Relaxed structures from a DFT study of NiCp adsorbed on Al/Ni-terminated NiAl(110) precovered with 3.7 I per nm²

They can include metastable forms and reference structures, such as a clean host or a free molecule. Learned potentials proposed many of the starting structures, and made any amorphous part.

A slab (Al56C5H5I6Ni57), relaxed in rev-vdW-DF2 with the first 56 atoms held:
129
Lattice="14.112 0 0 -4.704 11.6418 0 0 0 22.5" pbc="T T F"
Ni 0 0 6
Ni 7.056 0 6
Al 4.704 0.832 6
Al 11.76 0.832 6
Ni 2.352 1.663 6
Ni 9.408 1.663 6
Al 0 2.495 6
Al 7.056 2.495 6
Ni 4.704 3.326 6
Ni 11.76 3.326 6
Al 2.352 4.158 6
Al 9.408 4.158 6
Ni 0 4.989 6
Ni 7.056 4.989 6
Al -2.352 5.821 6
Al 4.704 5.821 6
Ni 2.352 6.652 6
Ni 9.408 6.652 6
Al 0 7.484 6
Al 7.056 7.484 6
Ni -2.352 8.316 6
Ni 4.704 8.316 6
Al 2.352 9.147 6
Al 9.408 9.147 6
Ni 0 9.979 6
Ni 7.056 9.979 6
Al -2.352 10.81 6
Al 4.704 10.81 6
Ni 3.528 0 8.037
Ni 10.584 0 8.037
Al 1.176 0.832 8.037
Al 8.232 0.832 8.037
Ni 5.88 1.663 8.037
Ni 12.936 1.663 8.037
Al 3.528 2.495 8.037
Al 10.584 2.495 8.037
Ni 1.176 3.326 8.037
Ni 8.232 3.326 8.037
Al -1.176 4.158 8.037
Al 5.88 4.158 8.037
Ni 3.528 4.989 8.037
Ni 10.584 4.989 8.037
Al 1.176 5.821 8.037
Al 8.232 5.821 8.037
Ni -1.176 6.652 8.037
Ni 5.88 6.652 8.037
Al 3.528 7.484 8.037
Al 10.584 7.484 8.037
Ni 1.176 8.316 8.037
Ni 8.232 8.316 8.037
Al -1.176 9.147 8.037
Al 5.88 9.147 8.037
Ni -3.528 9.979 8.037
Ni 3.528 9.979 8.037
Al 1.176 10.81 8.037
Al 8.232 10.81 8.037
Al 11.76 0.828 10.042
Al -0.015 2.481 10.03
Al 4.723 5.832 10.028
Al 7.058 7.486 10.043
Al 4.694 0.848 10.079
Ni 2.374 1.665 10.074
Ni 9.404 1.66 10.08
Al 7.053 2.491 10.059
Ni 4.697 3.309 10.076
Ni 11.749 3.329 10.062
Al 2.353 4.156 10.065
Al 9.408 4.156 10.069
Ni 0.007 5.004 10.074
Ni 7.07 4.985 10.062
Al -2.35 5.822 10.057
Ni 2.332 6.649 10.07
Ni 9.412 6.651 10.078
Al 0.01 7.467 10.075
Ni -2.348 8.316 10.089
Ni 4.706 8.334 10.069
Al 2.347 9.144 10.052
Al 9.41 9.141 10.066
Ni 0 9.978 10.08
Ni 7.057 9.978 10.09
Al -2.345 10.812 10.055
Al 4.704 10.814 10.065
Ni 2.349 11.64 10.089
Ni 9.408 11.622 10.07
Ni 3.517 0.044 12.036
Ni 10.602 0.022 12.035
Ni 12.906 1.648 12.021
Ni 5.844 1.692 12.04
Ni 1.114 3.28 11.969
Ni 3.595 5.034 11.962
Ni 10.607 4.989 12.047
Ni -1.142 6.622 12.034
Ni 5.913 6.665 12.021
Ni 1.19 8.272 12.03
Ni 8.218 8.289 12.038
Ni -3.519 9.995 12.036
Ni 3.52 9.958 12.033
Al 8.268 0.778 12.099
Al 1.148 0.889 12.079
Al 10.554 2.547 12.09
Ni 8.208 3.322 12.051
Al -1.133 4.104 12.088
Al 5.839 4.208 12.089
Al 8.264 5.764 12.093
Al 3.558 7.424 12.075
Al 10.551 7.529 12.098
Al -1.129 9.091 12.091
Al 5.838 9.2 12.106
Al 8.277 10.755 12.106
Al 1.132 10.862 12.09
Al 3.481 2.563 12.297
Al 1.221 5.757 12.273
Ni 2.35 4.183 13.837
I 11.836 0.689 14.315
I 7.187 2.261 14.312
I 11.669 6.003 14.31
I 6.966 7.637 14.316
I 2.209 9.329 14.297
I -2.192 10.585 14.3
H 0.169 3.386 15.524
C 1.174 3.802 15.54
C 1.511 5.193 15.491
C 2.938 5.301 15.525
H 0.806 6.022 15.463
H 3.511 6.225 15.498
C 2.39 3.054 15.615
C 3.481 3.981 15.604
H 2.471 1.972 15.68
H 4.537 3.728 15.654

A slab (Al56C5H5I6Ni57), relaxed in rev-vdW-DF2 with the first 56 atoms held:
129
Lattice="14.112 0 0 -4.704 11.6418 0 0 0 22.5" pbc="T T F"
Ni 0 0 6
Ni 7.056 0 6
Al 4.704 0.832 6
Al 11.76 0.832 6
Ni 2.352 1.663 6
Ni 9.408 1.663 6
Al 0 2.495 6
Al 7.056 2.495 6
Ni 4.704 3.326 6
Ni 11.76 3.326 6
Al 2.352 4.158 6
Al 9.408 4.158 6
Ni 0 4.989 6
Ni 7.056 4.989 6
Al -2.352 5.821 6
Al 4.704 5.821 6
Ni 2.352 6.652 6
Ni 9.408 6.652 6
Al 0 7.484 6
Al 7.056 7.484 6
Ni -2.352 8.316 6
Ni 4.704 8.316 6
Al 2.352 9.147 6
Al 9.408 9.147 6
Ni 0 9.979 6
Ni 7.056 9.979 6
Al -2.352 10.81 6
Al 4.704 10.81 6
Ni 3.528 0 8.037
Ni 10.584 0 8.037
Al 1.176 0.832 8.037
Al 8.232 0.832 8.037
Ni 5.88 1.663 8.037
Ni 12.936 1.663 8.037
Al 3.528 2.495 8.037
Al 10.584 2.495 8.037
Ni 1.176 3.326 8.037
Ni 8.232 3.326 8.037
Al -1.176 4.158 8.037
Al 5.88 4.158 8.037
Ni 3.528 4.989 8.037
Ni 10.584 4.989 8.037
Al 1.176 5.821 8.037
Al 8.232 5.821 8.037
Ni -1.176 6.652 8.037
Ni 5.88 6.652 8.037
Al 3.528 7.484 8.037
Al 10.584 7.484 8.037
Ni 1.176 8.316 8.037
Ni 8.232 8.316 8.037
Al -1.176 9.147 8.037
Al 5.88 9.147 8.037
Ni -3.528 9.979 8.037
Ni 3.528 9.979 8.037
Al 1.176 10.81 8.037
Al 8.232 10.81 8.037
Al 4.714 0.836 10.05
Al 11.781 0.844 10.029
Al 0.01 2.494 10.046
Al -0.008 7.483 10.046
Al 2.334 9.132 10.031
Ni 7.068 0.016 10.069
Ni 2.36 1.656 10.085
Ni 9.394 1.661 10.074
Al 7.072 2.479 10.074
Ni 4.714 3.328 10.082
Ni 11.768 3.342 10.065
Al 2.353 4.153 10.068
Al 9.408 4.155 10.055
Ni 0.001 4.989 10.072
Ni 7.057 4.989 10.082
Al -2.351 5.824 10.067
Al 4.706 5.822 10.058
Ni 2.347 6.635 10.066
Ni 9.4 6.649 10.082
Al 7.041 7.498 10.078
Ni -2.361 8.319 10.087
Ni 4.721 8.316 10.078
Al 9.398 9.14 10.052
Ni -0.017 9.982 10.074
Ni 7.044 9.96 10.071
Al -2.352 10.809 10.066
Al 4.705 10.808 10.065
Ni -4.685 11.636 10.074
Ni 3.559 0.006 12.032
Ni 10.652 0.045 11.963
Ni 5.921 1.635 12.029
Ni 12.962 1.696 12.024
Ni 1.156 3.314 12.046
Ni 8.252 3.284 12.031
Ni 3.534 5.005 12.044
Ni 10.58 4.968 12.04
Ni -1.151 6.66 12.044
Ni 5.863 6.695 12.038
Ni 1.152 8.28 12.024
Ni 8.189 8.342 12.035
Ni 3.465 9.931 11.968
Ni -3.561 9.97 12.035
Al 1.219 0.764 12.107
Al 10.623 2.438 12.087
Al 3.505 2.544 12.087
Al 5.929 4.1 12.091
Al -1.205 4.21 12.103
Al 1.209 5.766 12.104
Al 8.187 5.873 12.09
Al 10.611 7.427 12.088
Al 3.492 7.537 12.091
Al -1.217 9.211 12.103
Al 1.225 10.759 12.075
Al 8.185 10.858 12.076
Al 8.28 0.769 12.272
Al 5.829 9.214 12.298
Ni 4.698 10.834 13.836
I 4.61 0.985 14.299
I 0.156 2.279 14.32
I 9.245 4.35 14.301
I 4.885 5.584 14.303
I -0.163 7.702 14.319
I 9.547 8.941 14.3
C 8.594 0.237 15.485
C 10.024 0.292 15.523
H 7.92 1.091 15.454
H 10.631 1.194 15.495
H 2.483 10.122 15.519
C 3.503 10.501 15.537
C 4.69 9.709 15.617
C 5.814 10.596 15.607
H 4.732 8.624 15.684
H 6.86 10.303 15.661

A slab (Al56C5H5I6Ni57), relaxed in rev-vdW-DF2 with the first 56 atoms held:
129
Lattice="14.112 0 0 -4.704 11.6418 0 0 0 22.5" pbc="T T F"
Ni 0 0 6
Ni 7.056 0 6
Al 4.704 0.832 6
Al 11.76 0.832 6
Ni 2.352 1.663 6
Ni 9.408 1.663 6
Al 0 2.495 6
Al 7.056 2.495 6
Ni 4.704 3.326 6
Ni 11.76 3.326 6
Al 2.352 4.158 6
Al 9.408 4.158 6
Ni 0 4.989 6
Ni 7.056 4.989 6
Al -2.352 5.821 6
Al 4.704 5.821 6
Ni 2.352 6.652 6
Ni 9.408 6.652 6
Al 0 7.484 6
Al 7.056 7.484 6
Ni -2.352 8.316 6
Ni 4.704 8.316 6
Al 2.352 9.147 6
Al 9.408 9.147 6
Ni 0 9.979 6
Ni 7.056 9.979 6
Al -2.352 10.81 6
Al 4.704 10.81 6
Ni 3.528 0 8.037
Ni 10.584 0 8.037
Al 1.176 0.832 8.037
Al 8.232 0.832 8.037
Ni 5.88 1.663 8.037
Ni 12.936 1.663 8.037
Al 3.528 2.495 8.037
Al 10.584 2.495 8.037
Ni 1.176 3.326 8.037
Ni 8.232 3.326 8.037
Al -1.176 4.158 8.037
Al 5.88 4.158 8.037
Ni 3.528 4.989 8.037
Ni 10.584 4.989 8.037
Al 1.176 5.821 8.037
Al 8.232 5.821 8.037
Ni -1.176 6.652 8.037
Ni 5.88 6.652 8.037
Al 3.528 7.484 8.037
Al 10.584 7.484 8.037
Ni 1.176 8.316 8.037
Ni 8.232 8.316 8.037
Al -1.176 9.147 8.037
Al 5.88 9.147 8.037
Ni -3.528 9.979 8.037
Ni 3.528 9.979 8.037
Al 1.176 10.81 8.037
Al 8.232 10.81 8.037
Al 11.77 0.831 10.046
Al 11.752 5.821 10.046
Al -0.017 7.47 10.032
Al -2.343 10.815 10.05
Al 4.725 10.824 10.028
Al 4.72 0.816 10.075
Ni 2.361 1.665 10.082
Ni 9.415 1.68 10.065
Al 0.001 2.49 10.068
Al 7.055 2.493 10.055
Ni 4.704 3.326 10.082
Ni 11.761 3.326 10.072
Al 2.354 4.16 10.058
Al 9.408 4.161 10.067
Ni -0.005 4.972 10.066
Ni 7.047 4.986 10.082
Al 4.688 5.835 10.077
Ni 2.368 6.654 10.078
Ni 9.399 6.656 10.087
Al 7.046 7.478 10.052
Ni -2.369 8.319 10.074
Ni 4.692 8.297 10.07
Al 2.352 9.146 10.065
Al 9.408 9.146 10.066
Ni 0.012 9.995 10.07
Ni 7.075 9.973 10.074
Ni -4.696 11.635 10.085
Ni 2.337 11.64 10.074
Ni 10.61 0.034 12.023
Ni 5.899 1.62 12.033
Ni 12.914 1.651 12.046
Ni 1.181 3.343 12.043
Ni 8.226 3.305 12.041
Ni 3.51 5.032 12.037
Ni 10.608 4.997 12.044
Ni -1.2 6.618 12.025
Ni 5.836 6.68 12.034
Ni 1.114 8.271 11.97
Ni 8.199 8.307 12.035
Ni -3.497 9.985 12.032
Ni 3.596 10.025 11.961
Ni -1.136 11.615 12.03
Al 8.27 0.776 12.086
Al 1.152 0.882 12.087
Al 3.576 2.438 12.09
Al 10.553 2.547 12.104
Al -1.144 4.104 12.104
Al 5.833 4.212 12.09
Al 8.258 5.764 12.088
Al 1.139 5.875 12.091
Al 10.543 7.548 12.103
Al -1.127 9.097 12.076
Al 5.832 9.195 12.075
Al 8.274 10.743 12.106
Al 3.478 7.551 12.296
Al 1.224 10.748 12.276
Ni 2.357 9.174 13.837
I 11.915 0.616 14.32
I 6.884 2.697 14.302
I 2.531 3.921 14.303
I 11.595 6.038 14.319
I 7.192 7.277 14.3
I -2.457 10.971 14.299
H 0.237 8.251 15.535
C 1.218 8.721 15.547
C 1.479 10.128 15.504
C 2.898 10.312 15.529
H 0.73 10.918 15.486
H 3.42 11.266 15.504
C 2.473 8.039 15.608
H 4.581 8.828 15.632
C 3.512 9.024 15.594
H 2.614 6.962 15.667
